Relaxed structures from a DFT study of a single Ir adatom on Ir(111) with W in a quarter of its top layer

They can include metastable forms and reference structures, such as a clean host or a free molecule. Learned potentials proposed many of the starting structures, and made any amorphous part.

A clean slab (Ir60W4), relaxed in r2SCAN+rVV10 with the first 32 atoms held:
64
Lattice="10.8442 0 0 5.4221 9.3913 0 0 0 22.1" pbc="T T F"
Ir 1.355 0.783 2
Ir 4.067 0.783 2
Ir 6.778 0.783 2
Ir 9.489 0.783 2
Ir 2.711 3.13 2
Ir 5.422 3.13 2
Ir 8.133 3.13 2
Ir 10.844 3.13 2
Ir 4.067 5.478 2
Ir 6.778 5.478 2
Ir 9.489 5.478 2
Ir 12.2 5.478 2
Ir 5.422 7.826 2
Ir 8.133 7.826 2
Ir 10.844 7.826 2
Ir 13.555 7.826 2
Ir 2.711 1.565 4.214
Ir 5.422 1.565 4.214
Ir 8.133 1.565 4.214
Ir 10.844 1.565 4.214
Ir 4.067 3.913 4.214
Ir 6.778 3.913 4.214
Ir 9.489 3.913 4.214
Ir 12.2 3.913 4.214
Ir 5.422 6.261 4.214
Ir 8.133 6.261 4.214
Ir 10.844 6.261 4.214
Ir 13.555 6.261 4.214
Ir 6.778 8.609 4.214
Ir 9.489 8.609 4.214
Ir 12.2 8.609 4.214
Ir 14.911 8.609 4.214
Ir 0.009 0.005 6.433
Ir 2.702 0.005 6.433
Ir 5.431 0.005 6.433
Ir 8.124 0.005 6.433
Ir 1.355 2.337 6.433
Ir 4.067 2.348 6.418
Ir 6.778 2.337 6.433
Ir 9.489 2.348 6.418
Ir 2.72 4.701 6.433
Ir 5.413 4.701 6.433
Ir 8.142 4.701 6.433
Ir 10.835 4.701 6.433
Ir 4.067 7.033 6.433
Ir 6.778 7.043 6.418
Ir 9.489 7.033 6.433
Ir 12.2 7.043 6.418
W 1.355 0.783 8.565
Ir 4.067 0.803 8.595
W 6.778 0.783 8.565
Ir 9.489 0.803 8.595
Ir 2.729 3.12 8.595
Ir 5.404 3.12 8.595
Ir 8.151 3.12 8.595
Ir 10.826 3.12 8.595
W 4.067 5.478 8.565
Ir 6.778 5.499 8.595
W 9.489 5.478 8.565
Ir 12.2 5.499 8.595
Ir 5.44 7.816 8.595
Ir 8.115 7.816 8.595
Ir 10.862 7.816 8.595
Ir 13.537 7.816 8.595

A clean slab (Ir60W4), relaxed in PBEsol with the first 32 atoms held:
64
Lattice="10.834 0 0 5.417 9.3825 0 0 0 22.0792" pbc="T T F"
Ir 1.354 0.782 1.998
Ir 4.063 0.782 1.998
Ir 6.771 0.782 1.998
Ir 9.48 0.782 1.998
Ir 2.708 3.127 1.998
Ir 5.417 3.127 1.998
Ir 8.126 3.127 1.998
Ir 10.834 3.127 1.998
Ir 4.063 5.473 1.998
Ir 6.771 5.473 1.998
Ir 9.48 5.473 1.998
Ir 12.188 5.473 1.998
Ir 5.417 7.819 1.998
Ir 8.126 7.819 1.998
Ir 10.834 7.819 1.998
Ir 13.543 7.819 1.998
Ir 2.708 1.564 4.21
Ir 5.417 1.564 4.21
Ir 8.126 1.564 4.21
Ir 10.834 1.564 4.21
Ir 4.063 3.909 4.21
Ir 6.771 3.909 4.21
Ir 9.48 3.909 4.21
Ir 12.188 3.909 4.21
Ir 5.417 6.255 4.21
Ir 8.126 6.255 4.21
Ir 10.834 6.255 4.21
Ir 13.543 6.255 4.21
Ir 6.771 8.601 4.21
Ir 9.48 8.601 4.21
Ir 12.188 8.601 4.21
Ir 14.897 8.601 4.21
Ir 0.009 0.005 6.423
Ir 2.7 0.005 6.423
Ir 5.426 0.005 6.423
Ir 8.117 0.005 6.423
Ir 1.354 2.335 6.423
Ir 4.063 2.346 6.41
Ir 6.771 2.335 6.423
Ir 9.48 2.346 6.41
Ir 2.717 4.696 6.423
Ir 5.408 4.696 6.423
Ir 8.134 4.696 6.423
Ir 10.825 4.696 6.423
Ir 4.063 7.027 6.423
Ir 6.771 7.037 6.41
Ir 9.48 7.027 6.423
Ir 12.188 7.037 6.41
W 1.354 0.782 8.558
Ir 4.063 0.801 8.583
W 6.771 0.782 8.558
Ir 9.48 0.801 8.583
Ir 2.725 3.118 8.583
Ir 5.401 3.118 8.583
Ir 8.142 3.118 8.583
Ir 10.818 3.118 8.583
W 4.063 5.473 8.558
Ir 6.771 5.492 8.583
W 9.48 5.473 8.558
Ir 12.188 5.492 8.583
Ir 5.433 7.809 8.583
Ir 8.109 7.809 8.583
Ir 10.85 7.809 8.583
Ir 13.526 7.809 8.583

A clean slab (Ir60W4), relaxed in RPBE with the first 32 atoms held:
64
Lattice="10.9924 0 0 5.4962 9.5197 0 0 0 22.4021" pbc="T T F"
Ir 1.374 0.793 2.027
Ir 4.122 0.793 2.027
Ir 6.87 0.793 2.027
Ir 9.618 0.793 2.027
Ir 2.748 3.173 2.027
Ir 5.496 3.173 2.027
Ir 8.244 3.173 2.027
Ir 10.992 3.173 2.027
Ir 4.122 5.553 2.027
Ir 6.87 5.553 2.027
Ir 9.618 5.553 2.027
Ir 12.366 5.553 2.027
Ir 5.496 7.933 2.027
Ir 8.244 7.933 2.027
Ir 10.992 7.933 2.027
Ir 13.741 7.933 2.027
Ir 2.748 1.587 4.271
Ir 5.496 1.587 4.271
Ir 8.244 1.587 4.271
Ir 10.992 1.587 4.271
Ir 4.122 3.967 4.271
Ir 6.87 3.967 4.271
Ir 9.618 3.967 4.271
Ir 12.367 3.967 4.271
Ir 5.496 6.346 4.271
Ir 8.244 6.346 4.271
Ir 10.992 6.346 4.271
Ir 13.741 6.346 4.271
Ir 6.87 8.726 4.271
Ir 9.618 8.726 4.271
Ir 12.366 8.726 4.271
Ir 15.115 8.726 4.271
Ir 0.01 0.005 6.519
Ir 2.739 0.005 6.519
Ir 5.506 0.005 6.519
Ir 8.235 0.005 6.519
Ir 1.374 2.369 6.519
Ir 4.122 2.38 6.501
Ir 6.87 2.369 6.519
Ir 9.618 2.38 6.501
Ir 2.758 4.765 6.519
Ir 5.487 4.765 6.519
Ir 8.254 4.765 6.519
Ir 10.983 4.765 6.519
Ir 4.122 7.129 6.519
Ir 6.87 7.14 6.501
Ir 9.618 7.129 6.519
Ir 12.367 7.14 6.501
W 1.374 0.793 8.669
Ir 4.122 0.815 8.71
W 6.87 0.793 8.669
Ir 9.618 0.815 8.71
Ir 2.767 3.163 8.71
Ir 5.478 3.163 8.71
Ir 8.263 3.163 8.71
Ir 10.974 3.163 8.71
W 4.122 5.553 8.669
Ir 6.87 5.575 8.71
W 9.618 5.553 8.669
Ir 12.367 5.575 8.71
Ir 5.515 7.922 8.71
Ir 8.226 7.922 8.71
Ir 11.011 7.922 8.71
Ir 13.722 7.922 8.71
